Relaxed crystal structures

Ti3Co20B6 (Fm-3m), relaxed in PBEsol:
{"group": "Fm-3m", "cell": {"a": 10.352}, "sites": [["Ti", "4a", 0, 0, 0], ["Ti", "8c", 0.25, 0.25, 0.25], ["Co", "32f", 0.3825, 0.3825, 0.3825], ["Co", "48h", 0, 0.171, 0.171], ["B", "24e", 0.2712, 0, 0]]}

YFe2B6 (Immm), relaxed in r2SCAN:
{"group": "Immm", "cell": {"a": 3.089, "b": 6.306, "c": 8.222}, "sites": [["Y", "2a", 0, 0, 0], ["Fe", "4j", 0.5, 0, 0.3429], ["B", "4h", 0, 0.1441, 0.5], ["B", "8l", 0, 0.2383, 0.3051]]}

YFe2B6 (Immm), no spin, relaxed in r2SCAN:
{"group": "Immm", "cell": {"a": 3.13, "b": 6.137, "c": 8.18}, "sites": [["Y", "2a", 0, 0, 0], ["Fe", "4j", 0.5, 0, 0.3449], ["B", "4h", 0, 0.142, 0.5], ["B", "8l", 0, 0.2369, 0.3035]]}

MnIr2 (I4/mmm), relaxed in r2SCAN:
{"group": "I4/mmm", "cell": {"a": 2.716, "c": 11.233}, "sites": [["Mn", "2a", 0, 0, 0], ["Ir", "4e", 0, 0, 0.3357]]}
